Relaxed crystal structures

CsRbAgBr3 (Cmcm), relaxed in HSEsol:
{"group": "Cmcm", "cell": {"a": 4.38, "b": 24.17, "c": 7.959}, "sites": [["Cs", "4c", 0, 0.1716, 0.25], ["Rb", "4c", 0, 0.9898, 0.25], ["Ag", "4c", 0, 0.3508, 0.25], ["Br", "4c", 0, 0.7882, 0.25], ["Br", "8f", 0, 0.42, 0.512]]}

RbBr (Fm-3m), relaxed in HSEsol:
{"group": "Fm-3m", "cell": {"a": 6.843}, "sites": [["Rb", "4a", 0, 0, 0], ["Br", "4b", 0.5, 0.5, 0.5]]}

RbI (Fm-3m), relaxed in HSEsol:
{"group": "Fm-3m", "cell": {"a": 7.303}, "sites": [["Rb", "4a", 0, 0, 0], ["I", "4b", 0.5, 0.5, 0.5]]}

RbBr (Pm-3m), relaxed in HSEsol:
{"group": "Pm-3m", "cell": {"a": 4.073}, "sites": [["Rb", "1a", 0, 0, 0], ["Br", "1b", 0.5, 0.5, 0.5]]}

Cs3RbBr4 (Pm-3m), relaxed in HSEsol:
{"group": "Pm-3m", "cell": {"a": 7.129}, "sites": [["Rb", "1a", 0, 0, 0], ["Cs", "3c", 0, 0.5, 0.5], ["Br", "1b", 0.5, 0.5, 0.5], ["Br", "3d", 0.5, 0, 0]]}

CsBr (Pm-3m), relaxed in HSEsol:
{"group": "Pm-3m", "cell": {"a": 4.249}, "sites": [["Cs", "1a", 0, 0, 0], ["Br", "1b", 0.5, 0.5, 0.5]]}

Cs3RbBr4 (Im-3m), relaxed in HSEsol:
{"group": "Im-3m", "cell": {"a": 8.427}, "sites": [["Rb", "2a", 0, 0, 0], ["Cs", "6b", 0, 0.5, 0.5], ["Br", "8c", 0.25, 0.25, 0.25]]}

Cs4RbBr5 (R-3m), relaxed in HSEsol:
{"group": "R-3m", "cell": {"a": 5.965, "c": 36.543}, "sites": [["Rb", "3a", 0, 0, 0], ["Cs", "6c", 0, 0, 0.2005], ["Cs", "6c", 0, 0, 0.3994], ["Br", "6c", 0, 0, 0.0985], ["Br", "6c", 0, 0, 0.3013], ["Br", "3b", 0, 0, 0.5]]}

Cs3RbBr4 (R-3m), relaxed in HSEsol:
{"group": "R-3m", "cell": {"a": 5.957, "c": 29.166}, "sites": [["Rb", "3a", 0, 0, 0], ["Cs", "6c", 0, 0, 0.2505], ["Cs", "3b", 0, 0, 0.5], ["Br", "6c", 0, 0, 0.1232], ["Br", "6c", 0, 0, 0.3735]]}

Cs4RbBr5 (P4/mmm), relaxed in HSEsol:
{"group": "P4/mmm", "cell": {"a": 4.214, "c": 21.099}, "sites": [["Rb", "1a", 0, 0, 0], ["Cs", "2g", 0, 0, 0.1966], ["Cs", "2g", 0, 0, 0.3989], ["Br", "2h", 0.5, 0.5, 0.0947], ["Br", "2h", 0.5, 0.5, 0.2977], ["Br", "1d", 0.5, 0.5, 0.5]]}

CsBr (Cmcm), relaxed in HSEsol:
{"group": "Cmcm", "cell": {"a": 4.47, "b": 13.165, "c": 5.695}, "sites": [["Cs", "4c", 0, 0.3858, 0.25], ["Br", "4c", 0, 0.1155, 0.25]]}

Cs4RbBr5 (Immm), relaxed in HSEsol:
{"group": "Immm", "cell": {"a": 25.239, "b": 5.035, "c": 7.145}, "sites": [["Rb", "2a", 0, 0, 0], ["Cs", "4e", 0.1973, 0, 0], ["Cs", "4e", 0.4005, 0, 0], ["Br", "2c", 0.5, 0.5, 0], ["Br", "4f", 0.0943, 0.5, 0], ["Br", "4f", 0.2986, 0.5, 0]]}

Cs4RbBr5 (R-3m), relaxed in HSEsol:
{"group": "R-3m", "cell": {"a": 5.041, "c": 61.892}, "sites": [["Rb", "3a", 0, 0, 0], ["Cs", "6c", 0, 0, 0.2007], ["Cs", "6c", 0, 0, 0.3978], ["Br", "6c", 0, 0, 0.0985], ["Br", "6c", 0, 0, 0.3029], ["Br", "3b", 0, 0, 0.5]]}
